Relaxed structures: P-3m1 SiTe2(10-10) on F-43m GaP(111)B

2 cells of SiTe2(10-10) on 4 of GaP(111)B, with [1-21-3] along [10-1]; the film is strained by +1.5% and −1.9% in the plane and −0.6% along its normal. The learned potential PET-MAD placed the film on the substrate, for up to three pairs of terminations. DFT then relaxed up to 6 Å on each side of the interface, with the rest of the substrate held and the rest of the film rigid, and the same atoms of each slab alone.

The interface (32 Ga, 32 P, 8 Si and 16 Te atoms), relaxed in r2SCAN+rVV10:
88
Lattice="7.6854 0 0 -3.8427 6.6558 0 0 0 53.76" pbc="T T F"
P 3.844 4.443 7.343
Ga 3.846 2.469 8.858
Ga -2.137 5.426 8.864
Ga 2.137 5.429 8.863
P 3.84 0.002 9.329
Ga 0.003 2.227 9.658
P 1.94 3.34 9.952
P 5.75 3.339 9.955
P 3.843 6.647 9.952
Ga 3.841 0.005 11.877
Ga -0.001 0.017 12.288
Ga -1.903 3.321 12.29
Ga 1.908 3.322 12.289
P 1.972 1.081 12.948
P 5.71 1.078 12.948
P 0.001 4.501 12.947
P 3.844 4.438 12.993
Ga 1.921 1.109 15.313
Ga 5.764 1.109 15.313
Ga 0 4.437 15.313
Ga 3.843 4.437 15.313
P 0 2.219 16.098
P 3.843 2.219 16.098
P -1.921 5.546 16.098
P 1.921 5.546 16.098
Ga 0 2.219 18.451
Ga 3.843 2.219 18.451
Ga -1.921 5.546 18.451
Ga 1.921 5.546 18.451
P 0 0 19.235
P 3.843 0 19.235
P -1.921 3.328 19.235
P 1.921 3.328 19.235
Ga 0 0 21.588
Ga 3.843 0 21.588
Ga -1.921 3.328 21.588
Ga 1.921 3.328 21.588
P 1.921 1.109 22.373
P 5.764 1.109 22.373
P 0 4.437 22.373
P 3.843 4.437 22.373
Ga 1.921 1.109 24.726
Ga 5.764 1.109 24.726
Ga 0 4.437 24.726
Ga 3.843 4.437 24.726
P 0 2.219 25.51
P 3.843 2.219 25.51
P -1.921 5.546 25.51
P 1.921 5.546 25.51
Ga 0.002 2.237 27.867
Ga 3.852 2.213 27.873
Ga 1.924 5.52 27.854
Ga -1.919 5.559 27.864
P 7.668 0.009 28.597
P 0.021 6.638 28.641
P -1.92 3.349 28.657
P 1.933 3.314 28.704
Ga 7.588 0.061 30.922
Ga 3.891 0.029 30.99
Ga 5.717 3.309 31.003
Ga 1.959 3.283 31.088
P 1.902 1.017 31.699
P 3.835 4.524 31.784
P 5.742 1.156 31.888
Te 0 4.419 32.326
Si 4.056 4.976 34.016
Te 1.937 0.293 34.12
Si 6.458 1.641 34.134
Te 4.353 2.82 35.238
Te 2.088 5.97 35.212
Te 0.507 2.656 36.945
Te -1.258 6.049 37.148
Si 0.753 0.608 38.463
Si -1.165 3.833 38.477
Te 6.146 0.63 39.502
Te 4.225 3.958 39.502
Te 2.197 0.645 40.597
Te 0.276 3.973 40.597
Si -0.136 1.581 41.679
Si -2.058 4.909 41.679
Te 5.111 2.183 42.678
Te 3.19 5.511 42.678
Te 0.979 2.659 43.95
Te -0.942 5.987 43.95
Si 6.378 2.157 44.883
Si 4.457 5.485 44.883
Te 6.742 0.141 46.394
Te 4.821 3.469 46.394

The strained slab of P-3m1 SiTe2(10-10) alone (8 Si and 16 Te atoms), relaxed in r2SCAN+rVV10:
24
Lattice="7.6854 0 0 -3.8427 6.6558 0 0 0 25.92" pbc="T T F"
Te 1.704 1.008 6.665
Te -0.217 4.336 6.663
Si 0.116 2.308 8.147
Si -1.804 5.635 8.148
Te 5.54 1.81 9.078
Te 3.62 5.139 9.078
Te 1.357 2.319 10.361
Te -0.563 5.648 10.363
Si -1.103 3.03 11.329
Si -3.024 6.358 11.33
Te 6.203 0.572 12.41
Te 4.282 3.9 12.41
Te 2.254 0.587 13.504
Te 0.333 3.915 13.504
Si -0.079 1.523 14.587
Si -2 4.851 14.587
Te 5.168 2.126 15.586
Te 3.247 5.454 15.586
Te 1.037 2.601 16.858
Te -0.885 5.929 16.858
Si 6.436 2.099 17.791
Si 4.514 5.427 17.791
Te 6.8 0.084 19.302
Te 4.878 3.412 19.302

The interface (32 Ga, 32 P, 8 Si and 16 Te atoms), relaxed in r2SCAN+rVV10:
88
Lattice="7.6854 0 0 -3.8427 6.6558 0 0 0 50.4" pbc="T T F"
Ga 1.921 1.27 6.601
Ga 0.139 4.359 6.599
Ga 3.709 4.362 6.599
P -0.211 2.099 6.701
P 4.053 2.099 6.7
P 1.922 5.79 6.703
P -1.918 5.549 6.77
Ga -0.006 2.216 9.092
Ga 3.852 2.216 9.093
Ga 1.924 5.557 9.094
Ga -1.919 5.549 9.181
P 3.851 0.005 9.919
P 7.681 0.006 9.918
P 1.923 3.329 9.907
P 5.765 3.322 9.918
Ga 0 0 12.262
Ga 3.843 0 12.262
Ga -1.921 3.328 12.262
Ga 1.921 3.328 12.262
P 1.921 1.109 13.046
P 5.764 1.109 13.046
P 0 4.437 13.046
P 3.843 4.437 13.046
Ga 1.921 1.109 15.4
Ga 5.764 1.109 15.4
Ga 0 4.437 15.4
Ga 3.843 4.437 15.4
P 0 2.219 16.184
P 3.843 2.219 16.184
P -1.921 5.546 16.184
P 1.921 5.546 16.184
Ga 0 2.219 18.537
Ga 3.843 2.219 18.537
Ga -1.921 5.546 18.537
Ga 1.921 5.546 18.537
P 0 0 19.322
P 3.843 0 19.322
P -1.921 3.328 19.322
P 1.921 3.328 19.322
Ga 0 0 21.675
Ga 3.843 0 21.675
Ga -1.921 3.328 21.675
Ga 1.921 3.328 21.675
P 1.921 1.109 22.459
P 5.764 1.109 22.459
P 0 4.437 22.459
P 3.843 4.437 22.459
Ga 1.927 1.098 24.812
Ga 5.792 1.125 24.81
Ga -0.004 4.446 24.811
Ga 3.846 4.437 24.822
P 0.031 2.236 25.649
P 3.854 2.205 25.564
P -1.923 5.542 25.634
P 1.917 5.562 25.562
Ga 3.844 2.07 27.9
Ga 1.799 5.618 27.898
Ga 0.078 2.262 28.04
Ga -1.809 5.605 28.014
P 5.748 3.297 28.648
P 3.818 6.653 28.639
P 2.053 3.402 28.719
P 3.856 0.002 29.005
Ga 2.93 3.917 30.822
Te 5.449 3.096 31.111
Te 3.51 6.5 31.1
Si 4.494 0.381 32.333
Si 2.124 3.447 32.97
Te 2.05 1.039 33.666
Te 0.002 4.559 33.689
Te 3.784 4.447 34.636
Te 5.738 1.14 34.672
Si 1.464 5.368 35.841
Si 3.415 1.955 35.858
Te 1.086 2.816 36.912
Te -0.835 6.144 36.912
Te 4.823 2.832 38.006
Te 2.902 6.159 38.006
Si 4.411 0.439 39.089
Si 2.489 3.767 39.089
Te 1.973 1.042 40.088
Te 0.051 4.37 40.088
Te 5.526 1.517 41.36
Te 3.605 4.845 41.36
Si 3.24 1.015 42.293
Si 1.319 4.343 42.293
Te 1.683 2.328 43.804
Te -0.239 5.656 43.804

The slab of F-43m GaP(111)B alone (32 Ga and 32 P atoms), relaxed in r2SCAN+rVV10:
64
Lattice="7.6854 0 0 -3.8427 6.6558 0 0 0 38.4" pbc="T T F"
Ga 1.921 1.27 7.564
Ga 0.139 4.359 7.561
Ga 3.709 4.362 7.561
P -0.211 2.099 7.664
P 4.053 2.099 7.663
P -1.918 5.549 7.732
P 1.922 5.79 7.665
Ga -0.006 2.216 10.055
Ga 3.852 2.216 10.055
Ga -1.919 5.549 10.143
Ga 1.924 5.557 10.057
P 3.851 0.005 10.881
P 7.681 0.006 10.881
P 1.923 3.329 10.87
P 5.765 3.322 10.881
Ga 0 0 13.225
Ga 3.843 0 13.225
Ga -1.921 3.328 13.225
Ga 1.921 3.328 13.225
P 1.921 1.109 14.009
P 5.764 1.109 14.009
P 0 4.437 14.009
P 3.843 4.437 14.009
Ga 1.921 1.109 16.362
Ga 5.764 1.109 16.362
Ga 0 4.437 16.362
Ga 3.843 4.437 16.362
P 0 2.219 17.147
P 3.843 2.219 17.147
P -1.921 5.546 17.147
P 1.921 5.546 17.147
Ga 0 2.219 19.5
Ga 3.843 2.219 19.5
Ga -1.921 5.546 19.5
Ga 1.921 5.546 19.5
P 0 0 20.284
P 3.843 0 20.284
P -1.921 3.328 20.284
P 1.921 3.328 20.284
Ga 0 0 22.637
Ga 3.843 0 22.637
Ga -1.921 3.328 22.637
Ga 1.921 3.328 22.637
P 1.921 1.109 23.422
P 5.764 1.109 23.422
P 0 4.437 23.422
P 3.843 4.437 23.422
Ga 1.892 1.123 25.784
Ga 5.791 1.123 25.784
Ga -0.001 4.403 25.784
Ga 3.841 4.435 25.769
P 3.841 2.21 26.496
P -1.918 5.547 26.496
P 1.914 5.547 26.497
P -0.002 2.216 26.743
Ga 3.84 2.058 28.823
Ga -1.79 5.62 28.823
Ga 1.783 5.62 28.823
Ga -0.004 2.213 29.254
P 2.026 3.385 29.672
P 5.652 3.386 29.674
P 3.84 6.526 29.674
P -0.003 6.651 29.901
Ga 3.838 4.431 30.844
